Relaxed structures from a DFT study of these cases:
- an O vacancy with added 2 H near the interface of amorphous HfO2 on amorphous InGaZnO4
- an O vacancy near the interface of amorphous HfO2 on amorphous InGaZnO4

They can include metastable forms and reference structures, such as a clean host or a free molecule. Learned potentials proposed many of the starting structures, and made any amorphous part.

A periodic cell (Ga20H2Hf40In20O159Zn20, charge +3, net moment 1 μB), relaxed in HSE06:
261
Lattice="11 0 0 0 11 0 0 0 26.3517" pbc="T T T"
O 7.902 0.975 0.12
O 6.117 8.388 0.142
In 1.748 9.281 0.223
O 4.371 5.727 0.426
O 5.226 0.06 0.462
Ga 0.865 4.314 0.717
O 3.469 8.268 0.655
O 10.35 5.554 0.799
In 9.585 2.107 0.922
Zn 5.225 2.017 1.007
O 0.224 7.916 1.097
O 7.672 9.82 1.532
Zn 6.915 7.336 1.598
O 7.204 5.351 1.676
In 4.851 9.543 1.804
In 9.772 9.508 1.842
In 1.907 1.007 1.925
O 0.805 10.244 1.852
Zn 7.277 0.635 2.037
O 0.774 2.806 1.98
O 1.829 5.354 1.974
O 3.662 2.12 2.2
Ga 9.022 5.477 2.178
In 3.648 6.579 2.21
O 8.753 7.461 2.229
O 6.64 2.404 2.371
Ga 0.679 6.768 2.475
O 9.265 0.775 2.622
O 9.254 3.623 2.628
O 5.355 7.735 2.791
O 3.262 10.427 2.848
Zn 2.951 3.752 2.869
Zn 6.237 4.191 2.995
O 2.019 7.811 3.108
O 5.93 10.864 3.333
O 4.504 4.858 3.437
O 10.437 5.917 3.568
Ga 1.69 9.598 3.569
Zn 4.278 0.926 3.711
In 0.118 3.831 3.774
Zn 8.207 2.459 3.914
O 10.295 9.256 3.899
O 1.245 0.576 4.083
O 7.628 5.991 4.508
In 9.097 7.579 4.483
In 10.225 0.323 4.59
O 1.998 3.986 4.559
In 5.78 7.199 4.782
Ga 6.877 10.369 4.809
O 3.675 6.809 4.934
O 6.783 3.294 5.027
O 7.295 8.641 4.954
O 8.207 0.66 5.212
O 10.226 2.624 5.177
O 3.785 1.678 5.404
O 2.072 9.412 5.423
In 3.653 4.804 5.492
Ga 7.275 4.837 5.907
In 2.046 0.587 6.08
Zn 5.488 2.109 6.076
Ga 2.995 7.99 6.119
O 6.006 0.031 6.295
O 5.636 5.604 6.325
O 9.955 7.489 6.403
O 10.971 10.748 6.497
O 4.759 8.422 6.7
Zn 0.385 8.803 6.743
Ga 10.702 3.041 6.921
Ga 7.81 0.908 7.071
O 8.449 4.854 7.312
O 0.149 4.747 7.43
O 1.83 7.433 7.396
Ga 4.902 10.099 7.438
O 3.317 4.452 7.511
Ga 9.842 6.076 7.519
O 1.06 1.9 7.595
O 6.553 2.144 7.702
O 9.269 2.132 7.742
O 3.171 10.677 7.694
Zn 5.489 6.935 7.778
Zn 1.81 5.61 8.093
O 8.501 10.585 8.136
In 10.433 0.419 8.479
O 7.152 7.252 8.687
O 0.601 9.598 8.834
In 7.92 3.403 8.893
Zn 2.247 2.19 9.05
Ga 4.479 4.415 8.967
O 5.78 10.309 9.016
O 4.461 6.324 9.343
O 10.255 6.766 9.272
In 7.544 9.134 9.253
Ga 2.407 9.956 9.252
Zn 5.638 1.298 9.425
O 4.096 2.654 9.509
O 6.26 4.532 9.461
Ga 10.851 8.418 10.043
O 3.637 8.806 9.979
O 2.196 5.502 10.118
O 2.276 0.454 10.26
O 7.217 2.016 10.368
O 9.218 4.017 10.446
O 10.099 1.066 10.47
In 6.336 6.423 10.495
Ga 3.103 7.091 10.597
O 9.238 9.19 10.593
Ga 9.689 5.751 10.695
O 1.609 2.74 10.861
O 1.317 8.011 11.076
Ga 4.897 9.73 11.112
O 6.424 8.585 11.158
O 5.163 0.529 11.269
In 8.319 0.615 11.385
Ga 1.496 4.434 11.405
Zn 0.752 0.8 11.494
O 8.308 6.611 11.523
In 3.566 1.794 11.555
Zn 6.467 3.116 11.879
H 6.657 4.853 11.931
O 10.949 5.234 11.983
O 4.33 6.446 12.017
In 9.698 3.218 12.355
O 4.64 3.415 12.416
In 8.488 8.574 12.507
O 0.384 10.207 12.57
O 4.069 9.281 12.713
O 7.937 2.176 12.939
Ga 1.07 8.546 12.914
Ga 3.829 4.946 13.039
Zn 7.621 5.589 13.126
O 8.026 10.535 13.084
O 0.075 1.977 13.227
O 2.108 4.127 13.193
O 2.79 1.017 13.335
O 10.308 7.759 13.321
Zn 5.188 7.859 13.314
O 1.861 6.897 13.473
O 9.376 4.66 13.841
O 7.125 7.524 13.783
Hf 10.982 6.035 14.034
Zn 10.713 0.033 14.088
Zn 3.332 10.322 14.148
Hf 1.782 2.359 14.377
O 6.856 4.813 14.669
H 7.259 7.596 14.741
Hf 7.662 1.058 14.759
O 4.035 5.458 14.798
O 1.765 9.028 14.794
O 4.685 8.05 15.208
Hf 2.811 7.259 15.316
O 9.357 0.23 15.398
O 5.949 2.333 15.37
O 1.003 0.567 15.627
O 8.763 2.581 15.714
O 3.38 2.693 15.698
O 1.268 5.902 15.714
O 9.722 6.247 15.679
Hf 5.297 4.21 15.775
Hf 8.543 4.564 15.84
O 6.42 10.872 15.837
O 0.749 3.104 15.978
O 3.864 10.532 16.013
Hf 4.752 1.202 16.623
Hf 10.373 1.602 16.699
Hf 5.561 9.193 16.651
Hf 1.152 9.765 16.787
O 7.319 8.194 16.938
O 6.88 4.975 17.094
O 2.404 8.063 17.132
O 10.667 8.247 17.169
Hf 0.045 6.229 17.294
Hf 2.238 3.411 17.417
O 9.87 4.502 17.449
O 4.351 4.178 17.571
O 10.515 10.764 17.75
O 4.905 7.569 17.918
O 5.962 1.631 18.143
Hf 8.924 8.877 18.109
O 3.4 1.927 18.237
O 1.694 5.162 18.337
O 2.199 10.343 18.341
O 9.297 1.986 18.371
Hf 6.504 6.483 18.352
O 0.846 2.4 18.498
O 5.056 10.102 18.467
O 7.936 10.512 18.632
Hf 3.437 8.63 19.018
O 8.161 7.264 19.187
Hf 5.163 3.233 19.274
Hf 10.147 3.651 19.304
O 10.557 6.098 19.326
Hf 9.656 0.415 19.661
O 5.699 5.328 19.72
Hf 6.349 0.332 19.81
Hf 2.593 0.784 19.787
O 1.637 7.877 19.755
O 9.96 9.183 19.892
O 8.616 4.647 20.226
O 6.812 2.551 20.282
Hf 1.368 5.88 20.295
O 4.572 1.341 20.427
O 0.574 0.225 20.59
O 4.246 7.632 20.641
O 3.083 9.991 20.621
O 9.778 2.205 20.802
O 4.038 3.848 20.812
O 0.51 4.087 20.806
Hf 9.23 6.492 20.893
O 8.116 0.222 21.004
Hf 0.683 9.173 21.086
O 2.295 1.993 21.436
O 6.024 9.889 21.435
Hf 4.628 5.74 21.604
O 0.099 7.015 21.698
Hf 7.671 3.579 21.755
O 2.518 5.96 21.939
O 8.009 7.756 21.868
Hf 0.426 2.248 21.951
O 6.512 5.207 22.206
Hf 4.212 9.207 22.252
Hf 4.152 2.356 22.363
Hf 7.927 9.729 22.371
O 2.069 8.697 22.574
O 10.107 9.555 22.564
O 8.923 5.367 22.696
O 4.068 0.223 22.85
O 6.221 2.49 22.926
O 5.109 7.352 23.069
O 4.155 4.303 23.224
O 8.796 2.801 23.289
Hf 1.54 6.958 23.414
O 0.62 0.795 23.487
Hf 7.226 6.666 23.515
O 0.467 3.386 23.587
O 8.511 0.046 24.044
O 7.232 8.721 24.079
O 3.284 2.11 24.32
Hf 9.71 4.369 24.374
Hf 10.413 10.399 24.406
Hf 7.341 1.964 24.545
O 0.091 6.013 24.531
O 4.01 9.244 24.491
O 6.136 0.302 24.561
O 2.965 6.363 24.677
Hf 4.138 0.22 24.867
O 5.913 5.831 24.898
O 0.608 8.621 24.892
Hf 1.23 2.028 25.04
O 8.549 6.274 25.096
Hf 3.986 4.348 25.186
Hf 4.597 7.402 25.322
O 8.235 3.545 25.609
Hf 7.266 9.992 25.726
O 5.546 3.078 25.766
Hf 10.158 7.239 25.829
O 10.808 0.75 25.949
O 10.741 3.28 25.942
O 9.289 9.203 25.916
O 2.256 3.681 26.019
O 2.399 0.349 26.116
Zn 6.807 4.715 26.243

A periodic cell (Ga20Hf40In20O160Zn20), relaxed in r2SCAN:
260
Lattice="11 0 0 0 11 0 0 0 26.3517" pbc="T T T"
O 7.925 1.03 0.059
O 6.091 8.38 0.106
In 1.753 9.293 0.258
O 4.401 5.701 0.428
O 5.224 0.072 0.464
Ga 0.873 4.331 0.725
O 3.477 8.256 0.662
O 10.353 5.562 0.813
In 9.562 2.13 0.928
Zn 5.252 2.016 1.006
O 0.236 7.927 1.113
O 7.662 9.777 1.525
Zn 6.991 7.483 1.607
O 7.198 5.419 1.674
In 4.865 9.562 1.822
In 1.9 1.027 1.931
In 9.72 9.54 1.861
O 0.765 10.275 1.86
O 0.78 2.836 1.995
O 1.847 5.377 1.974
Zn 7.285 0.595 2.053
O 3.676 2.139 2.197
Ga 9.014 5.506 2.205
In 3.668 6.591 2.205
O 6.657 2.428 2.34
O 8.81 7.451 2.281
Ga 0.69 6.786 2.498
O 9.247 3.663 2.639
O 9.273 0.859 2.674
O 5.378 7.749 2.791
O 3.224 10.439 2.836
Zn 2.96 3.764 2.878
Zn 6.224 4.211 2.932
O 2.024 7.842 3.126
O 4.512 4.88 3.441
O 5.865 10.866 3.38
O 10.475 5.93 3.616
Ga 1.639 9.621 3.599
Zn 4.245 0.931 3.723
Zn 8.166 2.44 3.849
In 0.112 3.846 3.792
O 10.35 9.292 3.925
O 1.248 0.622 4.101
O 7.655 6.005 4.487
In 9.13 7.603 4.5
In 10.214 0.379 4.613
O 2.005 4 4.563
In 5.785 7.216 4.781
Ga 6.851 10.382 4.825
O 3.668 6.831 4.946
O 6.777 3.29 4.995
O 7.311 8.659 4.972
O 8.184 0.672 5.231
O 10.22 2.643 5.202
O 3.753 1.75 5.387
In 3.655 4.814 5.522
O 2.083 9.449 5.45
Ga 7.279 4.834 5.858
Zn 5.459 2.145 6.045
In 2.034 0.654 6.114
Ga 2.998 8.01 6.145
O 5.971 0.058 6.304
O 5.649 5.613 6.303
O 9.953 7.555 6.432
O 10.98 10.792 6.518
O 4.766 8.452 6.719
Zn 0.401 8.851 6.785
Ga 10.658 3.092 6.943
Ga 7.756 0.926 7.088
O 8.442 4.887 7.273
O 0.116 4.797 7.443
O 1.813 7.473 7.421
O 3.256 4.519 7.529
Ga 9.809 6.137 7.542
Ga 4.881 10.129 7.474
O 1.016 1.967 7.644
O 6.493 2.194 7.668
O 9.224 2.163 7.744
O 3.157 10.752 7.714
Zn 5.564 6.939 7.759
O 8.498 10.597 8.115
Zn 1.754 5.659 8.161
In 10.416 0.46 8.499
O 7.207 7.258 8.683
In 7.854 3.47 8.826
O 0.598 9.634 8.858
O 5.774 10.422 9.025
Ga 4.322 4.52 9.071
Zn 2.005 2.369 9.222
O 4.466 6.453 9.281
O 10.27 6.78 9.274
In 7.546 9.166 9.269
Ga 2.386 10.069 9.281
Zn 5.539 1.419 9.412
O 6.166 4.548 9.429
O 3.935 2.722 9.557
O 3.637 8.949 9.987
O 2.317 5.47 10.116
Ga 10.863 8.428 10.074
O 7.246 1.96 10.245
O 2.183 0.558 10.306
O 10.124 1.062 10.496
O 9.034 4.028 10.515
In 6.306 6.476 10.548
Ga 3.118 7.179 10.536
O 9.262 9.197 10.626
Ga 9.681 5.741 10.701
O 1.229 2.838 10.992
O 1.365 7.994 11.047
O 6.466 8.754 11.088
Ga 4.929 9.856 11.097
O 5.117 0.693 11.267
In 8.326 0.583 11.36
O 8.27 6.575 11.48
Zn 0.713 0.683 11.619
In 3.469 1.864 11.581
Ga 1.741 4.486 11.644
Zn 6.925 3.255 11.668
O 0.021 5.274 11.862
O 4.41 6.836 11.919
In 10.038 3.177 12.25
O 3.477 3.905 12.178
O 6.18 4.889 12.162
In 8.528 8.504 12.569
O 0.35 10.04 12.582
Ga 4.484 5.245 12.845
O 4.225 9.486 12.774
O 8.025 2.16 12.868
Ga 1.055 8.377 12.927
O 8.043 10.532 13.085
O 2.716 1.064 13.345
O 10.906 1.654 13.345
Zn 7.658 5.757 13.276
O 10.362 7.581 13.286
O 1.946 6.751 13.43
Zn 5.435 8.159 13.367
O 1.208 4.012 13.625
O 9.378 4.56 13.783
O 7.162 7.568 13.772
Hf 0.095 5.782 14.023
Zn 10.497 10.792 14.06
Zn 3.266 10.348 14.161
Hf 1.594 2.261 14.499
Hf 7.587 1.03 14.648
O 6.913 4.703 14.715
O 4.16 5.417 14.67
O 1.809 8.907 14.757
O 5.844 2.292 15.248
O 4.688 8.053 15.225
Hf 2.873 7.164 15.268
O 9.169 0.034 15.418
O 0.863 0.383 15.592
O 8.685 2.465 15.717
O 3.274 2.621 15.737
O 9.825 6.114 15.657
Hf 5.316 4.182 15.771
Hf 8.59 4.482 15.813
O 1.382 5.807 15.791
O 6.316 10.844 15.754
O 3.705 10.523 16.055
O 0.652 2.849 16.268
Hf 4.71 1.152 16.586
Hf 10.217 1.349 16.627
Hf 5.624 9.13 16.635
Hf 1.229 9.675 16.774
O 7.356 8.204 17.042
O 6.909 4.923 17.12
O 2.478 8.018 17.128
O 10.711 8.184 17.16
Hf 0.076 6.17 17.288
Hf 2.252 3.323 17.514
O 9.843 4.497 17.513
O 4.339 4.153 17.567
O 10.492 10.645 17.779
O 4.947 7.528 17.933
O 5.992 1.619 18.089
Hf 8.995 8.877 18.129
O 3.472 1.849 18.222
Hf 6.577 6.466 18.342
O 9.47 1.959 18.391
O 1.686 5.085 18.402
O 5.085 10.084 18.448
O 2.174 10.326 18.374
O 7.978 10.526 18.643
O 1.116 2.374 18.929
Hf 3.478 8.632 19.006
Hf 5.215 3.224 19.25
O 8.223 7.24 19.216
Hf 10.241 3.65 19.332
O 10.608 6.11 19.345
Hf 9.687 0.398 19.724
O 5.741 5.321 19.717
Hf 6.368 0.324 19.785
Hf 2.561 0.841 19.782
O 1.677 7.866 19.762
O 9.988 9.161 19.937
O 6.872 2.541 20.242
O 8.679 4.628 20.231
Hf 1.414 5.879 20.319
O 4.604 1.347 20.419
O 0.574 0.216 20.648
O 4.279 7.632 20.634
O 3.068 9.99 20.637
O 9.778 2.222 20.84
O 4.063 3.841 20.787
O 0.499 4.148 20.923
Hf 9.281 6.482 20.902
O 8.131 0.23 21.026
Hf 0.75 9.169 21.094
O 6.045 9.879 21.417
O 2.332 1.973 21.516
Hf 4.676 5.733 21.587
Hf 7.735 3.544 21.747
O 0.142 7.025 21.727
O 8.043 7.749 21.874
Hf 0.455 2.269 21.975
O 2.572 5.969 21.961
O 6.56 5.187 22.196
Hf 4.231 9.216 22.245
Hf 4.196 2.35 22.362
Hf 7.951 9.72 22.389
O 2.105 8.698 22.601
O 10.136 9.546 22.576
O 8.963 5.36 22.709
O 4.11 0.224 22.849
O 6.265 2.473 22.896
O 5.134 7.347 23.061
O 4.196 4.297 23.216
O 8.851 2.787 23.311
Hf 1.566 6.957 23.433
O 0.646 0.798 23.502
Hf 7.254 6.666 23.516
O 0.512 3.395 23.618
O 8.541 0.045 24.029
O 7.247 8.724 24.085
O 3.325 2.116 24.339
Hf 9.731 4.381 24.388
Hf 10.432 10.398 24.408
O 4.021 9.24 24.49
O 6.159 0.303 24.57
Hf 7.38 1.966 24.566
O 0.122 6.006 24.554
O 2.981 6.336 24.69
Hf 4.167 0.217 24.875
O 5.931 5.822 24.882
O 0.641 8.612 24.895
Hf 1.25 2.022 25.061
O 8.57 6.307 25.098
Hf 4.006 4.331 25.185
Hf 4.622 7.399 25.314
O 8.237 3.606 25.602
O 5.576 3.077 25.761
Hf 10.187 7.25 25.839
Hf 7.296 9.998 25.776
O 9.313 9.202 25.896
O 10.829 0.75 25.963
O 10.752 3.281 25.954
O 2.273 3.679 26.037
O 2.421 0.353 26.125
Zn 6.803 4.751 26.267

A periodic cell (Ga20H2Hf40In20O159Zn20, charge +2), relaxed in r2SCAN:
261
Lattice="11 0 0 0 11 0 0 0 26.3517" pbc="T T T"
O 7.932 1.083 0.016
O 6.067 8.432 0.086
In 1.716 9.351 0.23
O 4.326 5.757 0.445
O 5.203 0.107 0.47
Ga 0.806 4.337 0.719
O 3.434 8.309 0.679
O 10.345 5.607 0.848
Zn 5.224 2.044 1.011
In 9.608 2.09 0.951
O 0.21 7.977 1.107
O 7.664 9.808 1.496
Zn 6.983 7.504 1.571
O 7.183 5.435 1.657
In 4.856 9.585 1.824
In 1.907 1.044 1.94
In 9.708 9.552 1.89
O 0.751 10.307 1.864
Zn 7.267 0.608 2.041
O 0.705 2.809 1.962
O 1.812 5.35 1.993
O 3.663 2.165 2.229
Ga 8.988 5.521 2.236
In 3.628 6.622 2.237
O 6.648 2.427 2.333
O 8.788 7.473 2.296
Ga 0.655 6.787 2.464
O 9.265 0.85 2.688
O 9.239 3.675 2.656
O 5.373 7.758 2.772
O 3.226 10.448 2.85
Zn 2.97 3.804 2.89
Zn 6.219 4.208 2.893
O 1.994 7.827 3.138
O 5.88 10.864 3.402
O 4.538 4.892 3.454
O 10.468 5.947 3.629
Ga 1.642 9.617 3.603
Zn 4.257 0.938 3.735
Zn 8.169 2.425 3.828
In 0.124 3.862 3.791
O 10.37 9.289 3.948
O 1.273 0.598 4.127
O 7.705 5.975 4.491
In 9.161 7.599 4.533
In 10.245 0.38 4.634
O 2.022 3.999 4.586
In 5.821 7.166 4.729
Ga 6.883 10.37 4.835
O 6.809 3.249 5.008
O 3.7 6.795 4.962
O 7.325 8.636 4.986
O 8.224 0.657 5.244
O 10.277 2.629 5.212
O 3.782 1.724 5.423
O 2.115 9.412 5.469
In 3.7 4.77 5.551
Ga 7.324 4.79 5.85
In 2.088 0.594 6.131
Zn 5.491 2.132 6.07
Ga 3.052 7.986 6.156
O 6.034 0.067 6.333
O 5.697 5.573 6.293
O 9.986 7.515 6.486
O 0.033 10.747 6.537
O 4.82 8.441 6.712
Zn 0.452 8.805 6.783
Ga 10.729 3.046 6.948
Ga 7.811 0.944 7.096
O 8.412 4.876 7.344
O 0.15 4.759 7.457
O 1.89 7.425 7.458
Ga 4.963 10.103 7.48
O 3.347 4.42 7.587
Ga 9.828 6.086 7.586
O 1.079 1.914 7.662
O 6.536 2.22 7.692
Zn 5.672 6.944 7.683
O 9.287 2.15 7.768
O 3.239 10.706 7.765
Zn 1.836 5.583 8.073
O 8.569 10.598 8.106
In 10.492 0.414 8.495
O 7.316 7.219 8.667
In 7.892 3.441 8.861
O 0.709 9.572 8.886
O 5.869 10.336 9.039
Zn 2.131 2.257 9.199
Ga 4.295 4.484 9.245
O 4.622 6.401 9.197
In 7.666 9.149 9.232
O 10.308 6.663 9.34
Ga 2.51 9.973 9.323
Zn 5.591 1.291 9.45
O 4.032 2.616 9.62
O 6.202 4.406 9.997
Ga 0.009 8.303 10.044
O 2.587 5.337 10.123
O 3.77 8.88 10.11
O 7.301 1.888 10.193
O 2.226 0.454 10.355
O 10.2 1.022 10.505
O 9.122 3.968 10.529
In 6.411 6.533 10.495
Ga 3.305 7.086 10.546
O 9.375 9.003 10.564
Ga 9.737 5.683 10.805
O 1.4 2.817 10.966
O 1.505 7.869 11.05
O 6.667 8.664 11.126
O 5.168 0.541 11.345
Ga 5.084 9.7 11.26
In 8.367 0.645 11.395
Zn 0.74 0.367 11.613
In 3.514 1.737 11.633
Zn 6.813 3.255 11.596
Ga 1.982 4.428 11.678
O 8.229 6.327 11.698
O 0.207 5.191 11.803
O 4.704 6.588 11.82
In 10.416 3.084 11.976
O 3.707 3.804 12.23
In 8.63 8.372 12.469
O 0.231 9.805 12.583
H 6.322 4.547 12.774
O 7.574 2.027 12.89
Ga 1.1 8.217 12.931
O 4.483 9.245 12.947
Ga 4.715 5.103 12.971
O 8.131 10.387 12.984
O 10.745 1.444 13.168
O 10.42 7.34 13.245
O 2.635 0.865 13.306
O 2.104 6.591 13.379
O 1.319 3.775 13.542
Zn 7.959 5.465 13.545
O 9.653 4.354 13.784
Zn 5.449 7.835 13.818
Zn 10.166 10.619 13.923
Hf 0.36 5.613 14
O 7.381 7.45 14.002
Zn 3.394 10.181 14.177
Hf 1.396 1.96 14.445
Hf 7.262 0.86 14.536
O 4.609 5.975 14.525
O 1.884 8.746 14.685
H 7.577 7.568 14.965
O 5.57 2.239 15.181
O 7.484 4.783 15.269
Hf 3.061 7.083 15.265
O 8.813 10.787 15.354
O 0.527 0.205 15.468
O 4.693 8.333 15.604
O 8.271 2.229 15.743
O 5.922 10.824 15.682
O 1.74 5.582 15.805
O 10.28 5.975 15.752
O 2.747 2.465 15.892
O 10.982 2.698 15.869
Hf 9.42 4.2 15.951
O 3.143 10.722 16.021
Hf 6.616 3.421 16.442
Hf 9.873 1.04 16.518
Hf 4.367 1.196 16.566
Hf 1.302 9.682 16.656
O 7.463 7.88 16.803
O 10.744 8.216 17.037
Hf 5.933 9.225 16.965
O 2.366 7.825 17.162
Hf 0.608 6.41 17.379
Hf 1.73 3.341 17.477
O 5.434 4.583 17.534
O 10.855 4.335 17.602
O 8.221 4.293 17.658
O 5.943 1.893 17.843
O 10.305 10.53 17.775
Hf 8.98 8.696 18.066
O 5.131 7.702 18.196
O 9.232 1.843 18.271
O 3.439 2.326 18.292
Hf 6.511 6.267 18.28
O 7.514 10.131 18.306
O 2.075 10.287 18.362
O 4.839 10.368 18.372
O 2.081 5.137 18.55
O 0.943 1.994 18.661
Hf 3.414 8.636 19.074
Hf 9.741 3.648 19.194
O 10.576 6.234 19.229
O 8.098 7.177 19.177
Hf 5.112 3.357 19.285
Hf 9.78 0.364 19.645
Hf 6.264 0.337 19.749
Hf 2.525 0.877 19.702
O 1.63 7.82 19.724
O 5.697 5.455 19.867
O 9.909 9.093 19.889
O 6.774 2.612 20.198
O 8.518 4.743 20.308
Hf 1.323 5.778 20.345
O 4.555 1.375 20.352
O 0.548 0.185 20.636
O 3.001 10.025 20.61
O 8.102 0.116 20.728
O 9.71 2.166 20.699
O 0.29 4.093 20.682
O 4.163 7.712 20.727
O 4.032 3.909 20.862
Hf 9.222 6.593 20.855
Hf 0.708 9.128 21.067
O 2.237 2.042 21.382
O 5.963 10 21.353
Hf 4.58 5.821 21.678
O 0.078 7.055 21.718
Hf 7.545 3.659 21.788
O 7.944 7.805 21.83
Hf 0.344 2.301 21.886
O 2.462 5.958 21.98
O 6.439 5.249 22.322
Hf 4.146 9.278 22.274
Hf 7.907 9.767 22.311
Hf 4.098 2.4 22.369
O 10.066 9.577 22.51
O 2.048 8.731 22.579
O 8.875 5.47 22.71
O 4.041 0.283 22.839
O 6.163 2.496 22.88
O 5.061 7.44 23.103
O 8.79 2.837 23.182
O 4.107 4.338 23.263
O 0.571 0.85 23.434
O 0.432 3.443 23.525
Hf 1.493 6.998 23.455
Hf 7.21 6.749 23.553
O 8.505 0.126 23.928
O 7.22 8.815 24.032
O 3.228 2.142 24.305
Hf 9.67 4.428 24.319
Hf 10.38 10.429 24.354
Hf 7.369 1.979 24.516
O 3.934 9.314 24.508
O 6.117 0.347 24.566
O 0.057 6.037 24.551
O 2.912 6.4 24.698
Hf 4.124 0.281 24.885
O 5.876 5.914 24.915
O 0.6 8.642 24.866
Hf 1.179 2.064 25.002
O 8.514 6.386 25.127
Hf 3.938 4.385 25.227
Hf 4.55 7.459 25.343
O 8.129 3.683 25.443
O 5.485 3.127 25.784
Hf 10.145 7.294 25.844
O 9.275 9.247 25.838
Hf 7.268 10.041 25.759
O 10.804 0.757 25.907
O 10.663 3.312 25.911
O 2.19 3.709 26.01
O 2.386 0.417 26.13
Zn 6.756 4.787 26.247
